Relaxed structures from a DFT study of the recoil ejection of Cl from the surface of initially bare Cu(111), then modified (added Cl: 6.1 per nm²)

They can include metastable forms, forms that only their symmetry keeps from distorting, and reference structures, such as a clean host or a free molecule. Many lattices were held, and may come from another functional. Learned potentials proposed many of the starting structures, and made any amorphous part.

A slab (4 Cl and 60 Cu atoms), relaxed in r2SCAN with the first 24 atoms held:
64
Lattice="8.7209 0 0 -4.3605 7.5525 0 0 0 24" pbc="T T F"
Cu 2.907 0 2
Cu 7.267 0 2
Cu 0.727 1.259 2
Cu 5.087 1.259 2
Cu -1.454 2.518 2
Cu 2.907 2.518 2
Cu 0.727 3.776 2
Cu 5.087 3.776 2
Cu -1.454 5.035 2
Cu 2.907 5.035 2
Cu -3.634 6.294 2
Cu 0.727 6.294 2
Cu 1.454 0 4.056
Cu 5.814 0 4.056
Cu -0.727 1.259 4.056
Cu 3.634 1.259 4.056
Cu 1.453 2.518 4.056
Cu 5.814 2.518 4.056
Cu -0.727 3.776 4.056
Cu 3.634 3.776 4.056
Cu -2.907 5.035 4.056
Cu 1.453 5.035 4.056
Cu -0.727 6.294 4.056
Cu 3.634 6.294 4.056
Cu 2.179 1.255 6.101
Cu 6.539 1.255 6.101
Cu -0.002 2.515 6.101
Cu 4.358 2.515 6.101
Cu 2.179 3.774 6.127
Cu 6.539 3.774 6.127
Cu -0.001 5.032 6.101
Cu 4.359 5.032 6.101
Cu -2.183 6.291 6.101
Cu 2.178 6.291 6.101
Cu -0.001 7.551 6.127
Cu 4.359 7.551 6.127
Cu 0.729 1.264 8.181
Cu 5.09 1.264 8.18
Cu 2.908 2.501 8.178
Cu 7.269 2.501 8.178
Cu 0.711 3.769 8.178
Cu 5.072 3.769 8.178
Cu -1.451 5.04 8.18
Cu 2.91 5.04 8.18
Cu 0.728 6.277 8.178
Cu 5.088 6.277 8.178
Cu -1.469 7.546 8.178
Cu 2.892 7.546 8.178
Cu 3.623 1.268 10.209
Cu 7.983 1.268 10.209
Cu 1.442 2.499 10.209
Cu 5.803 2.499 10.209
Cu -0.714 3.772 10.209
Cu 3.647 3.772 10.209
Cu 1.443 5.044 10.209
Cu 5.803 5.044 10.209
Cu -0.738 6.275 10.209
Cu 3.623 6.275 10.209
Cu -2.894 7.548 10.209
Cu 1.466 7.548 10.209
Cl 2.174 3.766 12.068
Cl 6.534 3.766 12.068
Cl -0.007 7.543 12.068
Cl 4.354 7.543 12.068
